Relaxed structures: In0.625Ga0.375As0.1875P0.8125/GaAs on GaAs(001)

Each layer is strained to the substrate's lattice, and an alloy is one quasirandom cell.

A superlattice of the two layers (As28Ga31In17P20), relaxed in r2SCAN:
96
Lattice="7.9917 0 0 0 7.9917 0 0 0 34.5341" pbc="T T T"
In 0.029 3.978 0.732
In 3.965 3.978 0.729
In 4.01 0.016 0.766
In 7.977 0.015 0.768
P 5.991 4.001 2.19
P 1.999 3.914 2.302
P 5.992 7.983 2.31
As 1.998 0.098 2.403
Ga 1.999 2.1 3.793
In 5.985 2.052 3.759
In 1.996 5.918 3.828
In 5.991 5.935 3.778
P 0.093 2.121 5.178
P 3.895 2.117 5.198
P 4.01 5.878 5.33
P 7.974 5.878 5.328
In 3.991 0.039 6.642
In 0.001 0.051 6.622
Ga 0.019 3.947 6.673
Ga 3.967 3.956 6.686
P 5.996 3.878 7.956
P 5.999 0.116 8.133
P 1.986 3.973 8.059
As 1.987 7.985 8.248
In 6.03 5.943 9.436
Ga 1.995 2.075 9.508
Ga 5.995 2.05 9.453
Ga 1.951 5.887 9.485
P 7.978 2.047 10.781
P 4.009 2.052 10.779
P 0.094 5.942 10.904
As 3.898 5.946 10.91
In 0.013 0.04 12.317
In 3.994 0.086 12.36
In 0.032 3.948 12.437
In 3.971 3.91 12.481
P 6.01 0.009 13.849
P 6.009 3.986 13.923
As 1.989 0.13 13.993
P 1.989 3.867 14.036
In 6.01 1.978 15.417
In 2 5.965 15.429
In 5.997 6.014 15.394
Ga 1.991 2.035 15.499
P 0.081 2 16.893
P 3.923 2 16.871
P 4.007 5.998 16.942
P 7.986 5.998 16.946
Ga 0.021 0.013 18.213
Ga 3.981 0.017 18.202
Ga 0.008 3.988 18.212
Ga 3.992 3.984 18.202
As 2.004 0.002 19.631
As 5.994 0.021 19.595
As 2.002 3.998 19.62
As 5.994 3.981 19.606
Ga 2 2.003 21.023
Ga 5.995 1.998 21.022
Ga 2.001 5.993 21.022
Ga 5.993 5.998 20.993
As 0.001 1.998 22.425
As 3.998 1.998 22.427
As 4.004 5.995 22.418
As 7.986 5.995 22.414
Ga 3.999 3.998 23.827
Ga 7.99 3.998 23.825
Ga -0.001 7.99 23.826
Ga 3.998 7.991 23.828
As 5.995 0 25.234
As 1.998 3.997 25.229
As 5.995 3.996 25.232
As 1.998 7.991 25.231
Ga 1.998 1.999 26.637
Ga 5.995 2 26.638
Ga 1.999 5.993 26.636
Ga 5.995 5.993 26.636
As 3.998 2 28.043
As 7.991 2 28.044
As 0 5.992 28.038
As 3.997 5.992 28.038
Ga 0 4 29.449
Ga 3.996 3.999 29.448
Ga 4 7.989 29.441
Ga 7.988 7.989 29.441
As 1.998 7.99 30.833
As 1.998 3.998 30.853
As 5.994 4.006 30.853
As 5.994 7.982 30.852
Ga 1.998 1.988 32.244
Ga 5.994 1.998 32.241
Ga 1.998 6.005 32.25
Ga 5.994 5.994 32.282
As 3.997 1.986 33.626
As 7.99 1.986 33.627
As 0.016 6.003 33.662
As 3.979 6.004 33.66
